Relaxed structures from a DFT study of interstitial H near the interface of SiO2 on Si(111)

They can include metastable forms and reference structures, such as a clean host or a free molecule. Learned potentials proposed many of the starting structures, and made any amorphous part.

A periodic cell (H7O85Si182, charge +1), relaxed in r2SCAN:
274
Lattice="11.5491 0 0 0 13.3358 0 -0.2515 0.7446 30.4363" pbc="T T T"
Si 7.615 0.201 0.64
Si 9.527 3.628 0.567
Si 11.516 0.3 0.693
Si 0.018 6.901 0.73
Si 3.746 6.931 0.734
Si 1.855 10.267 0.716
Si 5.609 10.332 0.685
Si 9.602 10.271 0.652
Si 3.755 0.375 0.775
Si 1.934 3.476 0.757
Si 5.673 3.605 0.804
Si 7.608 6.852 0.832
Si 7.6 9.172 1.328
Si 7.637 2.459 1.391
Si 11.448 2.517 1.444
Si 9.573 12.492 1.425
Si 1.886 5.736 1.498
Si 9.6 5.81 1.484
Si 11.491 9.137 1.484
Si 3.757 9.151 1.516
Si 1.864 12.495 1.479
Si 5.672 12.526 1.49
Si 5.652 5.821 1.577
Si 3.812 2.499 1.724
Si 7.622 9.16 3.737
Si 7.644 2.472 3.785
Si 11.471 2.495 3.826
Si 9.583 5.804 3.841
Si 11.479 9.14 3.837
Si 1.858 12.491 3.844
Si 5.691 12.503 3.85
Si 9.567 12.491 3.798
Si 1.871 5.776 3.861
Si 5.684 5.821 3.91
Si 3.777 9.149 3.864
Si 3.792 2.485 4.024
Si 9.554 1.369 4.609
Si 7.639 4.697 4.601
Si 1.851 8.018 4.617
Si 9.534 8.044 4.594
Si 5.718 8.06 4.626
Si 3.773 11.376 4.643
Si 7.632 11.37 4.576
Si 11.476 11.37 4.611
Si 1.827 1.365 4.663
Si 5.741 1.367 4.671
Si 3.779 4.716 4.724
Si 11.485 4.698 4.653
Si 1.837 1.362 7.023
Si 5.729 1.364 7.018
Si 9.555 1.368 6.975
Si 7.642 4.705 6.965
Si 11.487 4.702 7.003
Si 1.858 8.028 6.972
Si 9.547 8.041 6.969
Si 5.718 8.053 6.986
Si 3.778 11.376 7.003
Si 7.638 11.366 6.951
Si 11.474 11.372 6.972
Si 3.783 4.71 7.054
Si 7.644 0.239 7.774
Si 11.459 0.246 7.793
Si 3.782 0.263 7.793
Si 1.85 3.589 7.799
Si 5.727 3.594 7.774
Si 9.553 3.591 7.76
Si 3.787 6.942 7.78
Si 7.629 6.927 7.775
Si 11.478 6.933 7.764
Si 1.842 10.25 7.756
Si 5.713 10.272 7.773
Si 9.554 10.261 7.769
Si 1.856 3.592 10.147
Si 5.737 3.594 10.12
Si 9.558 3.597 10.111
Si -0.056 6.934 10.126
Si 3.789 6.932 10.13
Si 7.631 6.932 10.145
Si 1.838 10.243 10.114
Si 5.715 10.269 10.134
Si 9.56 10.266 10.14
Si 7.637 13.575 10.13
Si 3.784 0.263 10.162
Si 11.457 13.58 10.154
Si -0.084 2.48 10.902
Si 3.804 2.512 10.904
Si 7.652 2.462 10.899
Si 1.869 5.816 10.924
Si 5.699 5.805 10.924
Si 9.569 5.825 10.893
Si 3.774 9.157 10.888
Si 7.639 9.162 10.93
Si 1.844 12.459 10.897
Si 5.713 12.481 10.946
Si -0.083 9.142 10.953
Si 9.532 12.475 10.974
Si -0.076 2.483 13.248
Si 7.67 2.458 13.25
Si 9.589 5.829 13.242
Si 3.77 9.154 13.232
Si 1.837 12.443 13.245
Si 3.822 2.538 13.253
Si 1.884 5.814 13.289
Si 5.696 5.794 13.286
Si -0.093 9.132 13.334
Si 7.645 9.167 13.294
Si 5.712 12.482 13.315
Si 9.509 12.484 13.352
Si 1.891 1.368 13.866
Si 7.672 4.692 13.948
Si 5.721 1.399 14.036
Si -0.05 4.701 14.04
Si 5.701 8.043 13.965
Si 3.771 11.356 14.046
Si 9.577 1.383 14.137
Si 1.871 8.034 14.066
Si 9.518 8.01 14.14
Si -0.113 11.371 14.085
Si 3.775 4.725 14.199
Si 7.595 11.353 14.21
Si 1.931 1.347 16.152
Si 7.704 4.657 16.264
Si 5.696 8.041 16.283
Si 5.718 1.409 16.38
Si -0.018 4.715 16.39
Si 1.885 8.037 16.422
Si 3.742 11.343 16.398
Si 11.382 11.364 16.446
Si 9.608 1.406 16.535
Si 9.48 7.946 16.535
Si 3.779 4.729 16.649
Si 7.552 11.332 16.638
Si 1.768 10.272 17.122
Si 0.072 13.622 17.096
Si 3.801 13.584 17.056
Si 1.815 3.457 17.172
Si 5.811 3.637 17.169
Si 7.455 6.79 17.171
Si -0.039 6.932 17.187
Si 7.608 13.647 17.199
Si 9.622 3.676 17.263
Si 3.853 7.046 17.321
Si 5.56 10.152 17.3
Si 9.499 10.16 17.32
H 3.756 13.622 18.537
O 0.544 0.461 18.684
O 6.931 6.466 18.73
O 7.414 0.547 18.827
O 1.515 3.012 18.756
O 6.169 3.862 18.778
O 1.64 10.301 18.758
O 9.741 3.9 18.909
O 4.129 7.433 18.93
O 5.246 9.843 18.917
O 9.573 9.931 18.97
Si 0.17 6.819 19.516
Si 1.188 1.652 19.573
Si 6.578 5.165 19.659
H 1.21 5.83 19.883
Si 4.533 8.715 19.871
O 10.257 6.275 20.07
O 7.983 11.666 20.067
Si 9.531 4.822 20.236
O 0.607 8.271 20.157
Si 1.614 9.553 20.18
Si 8.025 13.272 20.174
O 2.535 1.136 20.308
Si 8.905 10.375 20.371
O 9.533 13.797 20.378
O 7.936 4.899 20.499
O 3.142 9.185 20.554
O 5.306 5.37 20.66
O 0.125 1.924 20.758
O 7.982 9.239 21.05
O 5.527 8.463 21.152
O 1.115 10.636 21.266
O 10.038 10.737 21.445
O 7.197 13.743 21.448
Si 10.639 0.898 21.46
O 4.773 1.392 21.57
O 10.161 4.17 21.564
Si 3.179 1.467 21.734
Si 6.707 9.157 22.041
Si -0.129 11.291 22.035
O -0.141 12.906 21.961
O 2.736 2.933 22.273
Si 5.178 5.497 22.264
Si 6.027 0.85 22.42
O 1.336 6.619 22.627
O 6.289 10.628 22.586
O 10.025 1.779 22.688
O 6.614 6.101 22.674
O 3.902 6.381 22.765
Si 10.44 3.344 22.904
O 2.661 13.761 22.878
O 5.132 4.076 23.04
H 0.522 6.987 22.976
O 0.427 3.418 23.339
O 5.532 12.968 23.333
O 6.603 1.971 23.418
O 7.1 8.418 23.453
Si 1.983 3.358 23.639
O -0.033 10.85 23.579
Si 2.541 6.267 23.651
Si 6.019 11.544 23.881
Si 7.006 6.904 24.001
Si 5.99 3.265 24.128
O 9.695 4.016 24.16
O 2.492 4.75 24.221
Si 2.245 0.634 24.42
O 8.402 6.334 24.629
O 0.716 13.544 24.651
O 2.267 2.227 24.808
O 7.21 4.056 24.795
O 4.806 11.012 24.806
O 7.321 11.729 24.846
H 9.81 13.062 24.907
O 5.774 6.627 25.045
O 2.366 7.143 25.01
Si 0.693 10.551 24.974
O 2.277 10.84 24.951
Si 8.62 4.773 25.061
O 0.549 8.993 25.306
O 5.007 2.887 25.366
O 3.263 13.199 25.403
Si 3.531 11.603 25.596
Si 11.08 13.011 25.618
Si 1.462 7.92 26.097
O 0.003 11.525 26.077
Si 7.529 11.954 26.438
O 9.032 4.662 26.626
Si 5.738 6.307 26.634
H 1.835 2.181 26.678
O 7.514 13.529 26.82
Si 5.16 3.298 26.919
O 8.938 11.29 26.888
O 10.999 13.983 26.917
O 5.866 4.743 27.04
O 0.346 7.102 26.968
O 7.027 7.11 27.134
O 2.467 8.588 27.182
O 3.747 11.394 27.186
O 4.352 6.781 27.28
O 6.356 11.235 27.253
O 1.614 1.988 27.628
O 3.696 3.378 27.611
O 5.959 2.156 27.715
O 8.543 2.363 27.821
O 10.926 3.2 27.764
O 10.637 9.362 27.784
Si 9.385 3.731 27.892
Si 7.322 1.329 27.95
Si -0.064 1.715 27.981
Si 3.747 8.069 28.03
Si 5.018 10.806 28.01
O 9.458 7.049 28.078
Si 10.904 7.773 28.072
O 4.895 9.199 28.056
Si 9.329 10.278 28.091
Si 7.968 7.644 28.299
O 8.085 9.256 28.304
Si 2.757 2.736 28.723
O 9.209 4.433 29.334
O 9.518 11.139 29.441
O 7.308 14.044 29.433
O -0.113 1.148 29.458
O 0.006 7.596 29.532
O 3.345 7.662 29.527
O 5.072 11.36 29.514
O 3.362 1.518 29.567
O 1.927 3.824 29.556
O 7.268 7.196 29.666
H 1.62 11 29.659
H 5.261 4.364 29.756

A periodic cell (H7O85Si182, charge +1), relaxed in r2SCAN:
274
Lattice="11.5491 0 0 0 13.3358 0 -0.2515 0.7446 30.4363" pbc="T T T"
Si 9.526 3.643 0.545
Si 7.623 0.22 0.662
Si 11.397 0.284 0.688
Si 0.022 6.915 0.719
Si 3.745 6.935 0.726
Si 1.845 10.264 0.684
Si 5.593 10.331 0.674
Si 9.571 10.253 0.659
Si 1.931 3.479 0.755
Si 5.679 3.616 0.801
Si 7.607 6.867 0.834
Si 3.793 0.381 0.869
Si 7.576 9.175 1.349
Si 7.643 2.477 1.4
Si 11.437 2.513 1.422
Si 1.822 12.515 1.385
Si 1.883 5.741 1.492
Si 9.601 5.822 1.472
Si 11.481 9.147 1.481
Si 3.742 9.156 1.511
Si 5.699 12.511 1.518
Si 9.528 12.456 1.493
Si 5.652 5.83 1.573
Si 3.813 2.532 1.734
Si 7.64 2.48 3.79
Si 11.461 2.499 3.807
Si 9.579 5.809 3.829
Si 11.471 9.146 3.832
Si 7.607 9.16 3.752
Si 1.849 12.507 3.785
Si 9.537 12.48 3.842
Si 1.863 5.778 3.854
Si 5.679 5.823 3.905
Si 3.767 9.153 3.857
Si 5.686 12.502 3.877
Si 3.786 2.487 4.033
Si 1.815 1.367 4.646
Si 9.548 1.372 4.61
Si 7.636 4.705 4.599
Si 11.478 4.698 4.645
Si 1.842 8.021 4.612
Si 9.528 8.046 4.59
Si 5.703 8.059 4.629
Si 3.75 11.383 4.626
Si 7.614 11.359 4.612
Si 11.476 11.376 4.598
Si 5.739 1.374 4.676
Si 3.772 4.722 4.721
Si 1.829 1.359 7.009
Si 5.723 1.365 7.021
Si 9.55 1.371 6.974
Si 3.777 4.709 7.05
Si 7.636 4.708 6.961
Si 11.48 4.701 6.995
Si 1.85 8.027 6.967
Si 9.541 8.04 6.965
Si 5.707 8.051 6.986
Si 3.763 11.379 6.991
Si 7.624 11.361 6.974
Si 11.475 11.374 6.962
Si 7.638 0.241 7.775
Si 11.453 0.246 7.787
Si 3.773 0.263 7.787
Si 1.843 3.586 7.788
Si 5.722 3.597 7.77
Si 9.547 3.593 7.757
Si 3.777 6.94 7.777
Si 7.621 6.928 7.772
Si 11.471 6.931 7.758
Si 1.834 10.248 7.754
Si 5.694 10.27 7.774
Si 9.553 10.26 7.763
Si 1.85 3.588 10.136
Si 5.731 3.593 10.115
Si 9.552 3.596 10.107
Si -0.062 6.93 10.121
Si 3.781 6.928 10.126
Si 7.624 6.929 10.141
Si 1.831 10.239 10.111
Si 5.702 10.266 10.133
Si 9.557 10.262 10.134
Si 7.632 13.575 10.128
Si 11.451 13.577 10.148
Si 3.777 0.261 10.156
Si -0.09 2.477 10.894
Si 3.798 2.51 10.895
Si 7.646 2.461 10.894
Si 1.862 5.811 10.917
Si 5.692 5.804 10.919
Si 9.563 5.822 10.889
Si -0.088 9.136 10.95
Si 3.766 9.151 10.886
Si 7.632 9.16 10.921
Si 1.837 12.455 10.89
Si 5.706 12.479 10.939
Si 9.527 12.472 10.967
Si -0.081 2.478 13.238
Si 3.816 2.534 13.244
Si 7.664 2.454 13.243
Si 9.583 5.823 13.237
Si 3.764 9.146 13.228
Si 1.831 12.436 13.237
Si 1.879 5.808 13.281
Si 5.689 5.79 13.28
Si -0.098 9.124 13.33
Si 7.639 9.161 13.286
Si 5.707 12.478 13.307
Si 9.503 12.478 13.344
Si 1.886 1.362 13.853
Si 7.664 4.688 13.943
Si 5.715 1.395 14.025
Si -0.054 4.695 14.031
Si 5.696 8.037 13.962
Si 3.767 11.351 14.033
Si 9.573 1.378 14.125
Si 1.867 8.026 14.061
Si 9.51 8.003 14.135
Si 11.429 11.363 14.076
Si 3.769 4.72 14.193
Si 7.589 11.346 14.202
Si 1.927 1.337 16.138
Si 7.694 4.65 16.257
Si 5.692 8.033 16.281
Si 5.712 1.403 16.367
Si -0.019 4.706 16.38
Si 1.883 8.028 16.416
Si 3.739 11.336 16.381
Si 11.373 11.353 16.436
Si 9.605 1.399 16.52
Si 9.474 7.933 16.53
Si 3.774 4.723 16.644
Si 7.549 11.323 16.63
Si 3.797 13.576 17.041
Si 1.765 10.267 17.103
Si 0.067 13.612 17.079
Si 1.812 3.445 17.162
Si 5.803 3.628 17.165
Si 9.617 3.67 17.246
Si 7.446 6.778 17.173
Si -0.041 6.922 17.176
Si 7.605 13.639 17.178
Si 3.851 7.04 17.322
Si 5.554 10.148 17.29
Si 9.493 10.145 17.316
H 3.753 13.612 18.521
O 1.519 2.992 18.741
O 6.916 6.451 18.73
O 1.648 10.305 18.737
O 0.541 13.781 18.662
O 7.414 0.54 18.804
O 6.154 3.851 18.773
O 9.733 3.903 18.887
O 4.133 7.429 18.929
O 5.234 9.844 18.905
O 9.565 9.905 18.964
Si 0.153 6.827 19.507
Si 1.191 1.63 19.558
Si 6.567 5.149 19.663
H 1.186 5.839 19.896
Si 4.526 8.72 19.868
O 10.231 6.289 20.039
O 7.982 11.652 20.032
O 0.586 8.288 20.127
Si 8.027 13.258 20.147
Si 9.525 4.825 20.216
Si 1.605 9.56 20.16
O 2.536 1.094 20.28
Si 8.903 10.367 20.364
O 9.535 13.779 20.352
O 7.931 4.884 20.49
O 3.129 9.181 20.541
O 0.121 1.912 20.732
O 5.307 5.341 20.679
O 7.981 9.241 21.064
O 5.52 8.49 21.151
O 1.109 10.654 21.234
Si 10.629 0.898 21.441
O 10.038 10.743 21.431
O 7.189 13.719 21.415
O 4.776 1.403 21.547
O 10.179 4.18 21.529
Si 3.176 1.467 21.703
Si 6.698 9.176 22.049
Si -0.129 11.3 22.02
O -0.152 12.914 21.962
O 2.725 2.963 22.15
Si 5.18 5.501 22.282
Si 6.041 0.876 22.387
O 9.995 1.79 22.647
O 1.37 6.8 22.597
O 6.303 10.657 22.589
O 6.625 6.099 22.676
O 3.926 6.43 22.75
Si 10.44 3.347 22.87
O 2.663 13.774 22.858
H 0.579 7.203 22.962
O 5.11 4.108 23.113
O 6.661 2.03 23.324
O 0.427 3.389 23.287
O 5.563 13.019 23.343
Si 1.996 3.381 23.54
O 7.066 8.427 23.462
Si 2.545 6.334 23.61
O -0.014 10.841 23.555
Si 6.033 11.585 23.879
Si 7.004 6.907 24.004
Si 6.032 3.261 24.126
O 9.694 4.037 24.115
O 2.445 4.804 24.097
Si 2.279 0.704 24.414
O 8.412 6.355 24.618
O 2.378 2.293 24.681
O 0.752 13.616 24.684
O 7.227 4.072 24.819
O 4.823 11.046 24.802
H 9.857 13.065 24.836
O 2.295 10.87 24.931
O 7.331 11.765 24.852
Si 8.648 4.794 25.046
O 2.388 7.15 25.013
Si 0.713 10.573 24.955
O 5.783 6.609 25.058
O 0.577 9.014 25.296
O 5.104 2.744 25.359
O 3.298 13.238 25.382
Si 3.54 11.647 25.577
Si 11.098 13.045 25.604
O 0.015 11.545 26.046
Si 1.48 7.938 26.089
Si 7.523 11.997 26.441
O 9.106 4.7 26.599
Si 5.727 6.241 26.636
O 7.458 13.575 26.83
Si 5.055 3.219 26.89
O 8.935 11.347 26.901
O 10.905 13.947 26.928
O 5.755 4.663 27.026
O 0.358 7.131 26.965
O 7.058 6.949 27.167
O 2.489 8.599 27.177
O 3.751 11.42 27.173
O 4.371 6.781 27.296
O 6.359 11.268 27.263
O 3.549 3.294 27.48
O 5.754 2.065 27.834
O 8.315 2.518 27.751
O 10.848 3.11 27.809
O 10.627 9.385 27.775
Si 9.357 3.742 27.873
Si 7.24 1.362 27.962
O 1.489 1.732 28.016
Si 3.765 8.079 28.023
Si 5.014 10.825 27.997
Si -0.132 1.617 28.053
O 9.482 7.056 28.107
Si 10.917 7.8 28.068
O 4.908 9.217 28.051
Si 9.298 10.278 28.061
O 8.058 9.232 28.171
Si 7.975 7.622 28.276
Si 2.594 2.714 28.613
H 4.512 1.572 29.065
O 9.182 4.451 29.32
O 9.441 11.09 29.449
O 7.301 0.751 29.45
O 10.963 1.033 29.482
O 3.629 1.633 29.514
O 0.03 7.639 29.527
O 3.356 7.679 29.523
O 5.054 11.384 29.508
O 1.993 3.838 29.577
H 1.608 10.957 29.628
O 7.271 7.252 29.666
H 5.257 4.358 29.753

A periodic cell (H7O85Si182, charge -1), relaxed in r2SCAN:
274
Lattice="11.5491 0 0 0 13.3358 0 -0.2515 0.7446 30.4363" pbc="T T T"
Si 9.565 3.58 0.537
Si 7.591 0.214 0.632
Si 11.411 0.219 0.686
Si 1.964 3.403 0.736
Si 0.057 6.916 0.703
Si 3.765 6.859 0.705
Si 1.898 10.242 0.677
Si 9.562 10.164 0.693
Si 5.832 10.275 0.688
Si 3.816 0.344 0.79
Si 5.687 3.572 0.824
Si 7.617 6.838 0.873
Si 7.664 2.451 1.407
Si 11.466 2.452 1.426
Si 9.633 5.781 1.418
Si 3.852 9.132 1.377
Si 9.509 12.412 1.435
Si 1.859 12.485 1.393
Si 1.893 5.681 1.468
Si 11.531 9.135 1.488
Si 5.698 12.468 1.506
Si 5.67 5.78 1.594
Si 7.656 9.091 1.551
Si 3.835 2.462 1.75
Si 7.661 2.459 3.79
Si 11.484 2.463 3.804
Si 1.877 5.752 3.831
Si 9.604 5.781 3.796
Si 3.813 9.128 3.76
Si 11.504 9.126 3.836
Si 9.547 12.445 3.802
Si 1.864 12.472 3.777
Si 5.699 5.796 3.919
Si 7.662 9.113 3.886
Si 5.71 12.479 3.854
Si 3.806 2.467 4.039
Si 1.839 1.334 4.642
Si 9.566 1.336 4.595
Si 7.663 4.683 4.595
Si 11.496 4.669 4.629
Si 1.892 8.004 4.574
Si 5.709 8.032 4.643
Si 9.59 7.999 4.631
Si 3.777 11.346 4.595
Si 7.632 11.348 4.631
Si 11.489 11.359 4.592
Si 5.759 1.346 4.672
Si 3.784 4.7 4.72
Si 1.884 8.013 6.94
Si 1.849 1.339 7.001
Si 5.746 1.349 7.013
Si 9.57 1.348 6.962
Si -0.049 4.684 6.981
Si 3.794 4.698 7.047
Si 7.662 4.693 6.955
Si 5.718 8.033 6.994
Si 9.584 8.009 6.99
Si 3.785 11.353 6.964
Si 7.648 11.353 6.984
Si 11.49 11.358 6.954
Si 9.57 3.574 7.748
Si 1.856 10.232 7.739
Si 3.796 0.241 7.768
Si 7.659 0.232 7.782
Si 11.473 0.229 7.782
Si 1.862 3.568 7.78
Si 5.743 3.584 7.761
Si -0.034 6.909 7.764
Si 3.794 6.924 7.787
Si 7.643 6.912 7.77
Si 9.575 10.241 7.766
Si 5.714 10.256 7.771
Si 3.797 0.252 10.136
Si 1.87 3.581 10.127
Si 5.752 3.588 10.106
Si 9.573 3.587 10.098
Si -0.032 6.918 10.123
Si 3.798 6.92 10.131
Si 7.643 6.921 10.136
Si 1.851 10.23 10.098
Si 5.721 10.259 10.129
Si 9.578 10.252 10.133
Si -0.078 13.569 10.14
Si 7.651 13.572 10.13
Si -0.068 2.471 10.887
Si 3.818 2.502 10.883
Si 7.666 2.46 10.895
Si 1.884 5.8 10.927
Si 5.712 5.797 10.92
Si 9.583 5.815 10.883
Si -0.065 9.127 10.947
Si 3.784 9.146 10.888
Si 7.65 9.152 10.919
Si 1.86 12.448 10.877
Si 5.722 12.475 10.934
Si 9.546 12.465 10.962
Si -0.059 2.481 13.229
Si 3.835 2.538 13.231
Si 7.684 2.46 13.243
Si 9.597 5.824 13.231
Si 3.781 9.147 13.229
Si 1.855 12.441 13.221
Si 1.896 5.808 13.287
Si 5.706 5.791 13.281
Si -0.078 9.124 13.326
Si 7.656 9.162 13.283
Si 5.719 12.484 13.3
Si 9.523 12.48 13.334
Si 1.908 1.365 13.847
Si 5.732 1.403 14.022
Si -0.041 4.697 14.029
Si 7.679 4.692 13.954
Si 5.714 8.039 13.965
Si 3.783 11.353 14.035
Si 9.597 1.382 14.114
Si 1.885 8.029 14.067
Si 9.528 8.003 14.133
Si -0.093 11.37 14.057
Si 3.786 4.721 14.195
Si 7.601 11.355 14.187
Si 1.954 1.352 16.132
Si 7.703 4.663 16.272
Si 5.709 8.042 16.285
Si 5.73 1.424 16.363
Si -0.014 4.717 16.375
Si 1.896 8.037 16.424
Si 3.75 11.343 16.384
Si 11.404 11.374 16.407
Si 9.636 1.41 16.504
Si 9.489 7.947 16.53
Si 3.783 4.737 16.645
Si 7.554 11.347 16.606
Si 3.822 13.585 17.037
Si 1.774 10.275 17.116
Si 0.098 13.626 17.076
Si 1.818 3.46 17.157
Si 5.808 3.649 17.184
Si 9.626 3.676 17.246
Si 7.461 6.793 17.192
Si -0.028 6.929 17.184
Si 7.631 13.666 17.155
Si 3.866 7.054 17.329
Si 5.568 10.159 17.29
Si 9.511 10.185 17.254
H 3.779 13.618 18.517
O 1.502 3.014 18.731
O 6.926 6.47 18.746
O 1.633 10.311 18.747
O 0.588 13.789 18.654
O 7.461 0.611 18.772
O 6.13 3.889 18.795
O 9.732 3.896 18.887
O 4.152 7.442 18.933
O 5.243 9.858 18.902
O 9.595 10.011 18.898
Si 0.163 6.813 19.518
Si 1.229 1.642 19.558
Si 6.562 5.178 19.693
H 1.194 5.825 19.913
Si 4.543 8.735 19.877
O 10.24 6.274 20.037
O 7.951 11.725 20.003
O 0.601 8.274 20.124
Si 8.049 13.331 20.13
O 2.607 1.158 20.243
Si 9.529 4.812 20.223
Si 1.605 9.559 20.172
Si 8.886 10.434 20.285
O 9.583 13.776 20.323
O 7.937 4.888 20.494
O 3.137 9.194 20.531
O 0.169 1.887 20.745
O 5.32 5.393 20.722
O 7.971 9.256 20.886
O 5.538 8.512 21.156
O 1.086 10.626 21.253
O 7.23 0.555 21.366
Si 10.663 0.876 21.441
O 10.004 10.78 21.366
O 10.187 4.149 21.518
O 4.799 1.516 21.579
Si 3.194 1.521 21.702
Si 6.774 9.208 21.981
Si -0.17 11.271 22.022
O -0.141 12.885 21.966
O 2.678 2.998 22.142
Si 5.2 5.538 22.338
Si 6.079 0.962 22.39
O 6.441 10.696 22.515
O 10.009 1.763 22.631
O 6.653 6.119 22.715
O 1.394 6.883 22.703
O 3.945 6.453 22.832
O 2.651 13.794 22.798
Si 10.411 3.325 22.881
O 5.132 4.133 23.131
H 0.672 7.378 23.097
O 5.616 13.034 23.237
O 0.385 3.417 23.335
O 7.274 8.451 23.338
O 6.689 2.082 23.378
O -0.172 10.739 23.529
Si 1.965 3.374 23.558
Si 2.56 6.345 23.698
Si 6.041 11.594 23.809
Si 7.112 6.981 23.987
O 9.565 3.973 24.072
O 2.43 4.796 24.103
Si 6.015 3.293 24.192
Si 2.284 0.66 24.38
O 4.748 10.982 24.521
O 8.477 6.35 24.623
O 2.216 10.901 24.633
O 0.75 13.577 24.648
O 2.356 2.256 24.655
H 9.858 13.055 24.848
Si 0.678 10.532 24.884
O 7.249 11.797 24.874
O 7.16 4.139 24.955
Si 8.637 4.785 25.09
O 5.898 6.898 25.056
O 2.406 7.093 25.139
O 0.61 8.973 25.261
O 3.328 13.162 25.27
O 5.028 2.767 25.352
Si 3.5 11.533 25.404
Si 11.11 13.016 25.599
O 0.001 11.495 25.998
Si 1.431 7.904 26.153
Si 7.293 12.037 26.492
O 9.209 4.651 26.596
Si 5.689 6.453 26.601
O 5.2 4.939 26.811
O 7.26 13.631 26.834
Si 4.947 3.344 26.864
O 0.229 7.12 26.943
O 3.588 11.115 26.915
O 10.947 13.904 26.929
O 8.716 11.401 26.996
O 6.026 11.343 27.141
O 7.152 6.586 27.256
O 4.665 7.473 27.253
O 2.319 8.549 27.323
O 3.495 3.156 27.507
O 8.559 2.364 27.687
O 10.476 9.372 27.692
O 5.997 2.506 27.758
O 10.996 3.091 27.805
Si 7.238 1.483 27.924
Si 9.482 3.664 27.856
O 7.915 9.1 27.894
Si 9.103 10.208 28.01
Si -0.066 1.562 28.064
O 1.538 1.579 28.069
Si 10.858 7.83 28.083
Si 3.664 8.309 28.189
Si 4.76 11.191 28.212
O 9.468 7.028 28.289
Si 7.931 7.531 28.277
Si 2.665 2.528 28.719
O 4.309 9.657 28.716
H 4.062 12.375 28.786
O 9.235 4.349 29.311
O 7.248 0.897 29.428
O 10.95 1.008 29.487
O 3.365 7.411 29.512
O 0.06 7.763 29.511
O 9.263 10.831 29.491
O 3.6 1.573 29.641
O 1.984 3.739 29.582
H 1.569 10.964 29.624
O 5.911 11.212 29.565
O 7.194 7.371 29.69
H 5.276 4.351 29.779
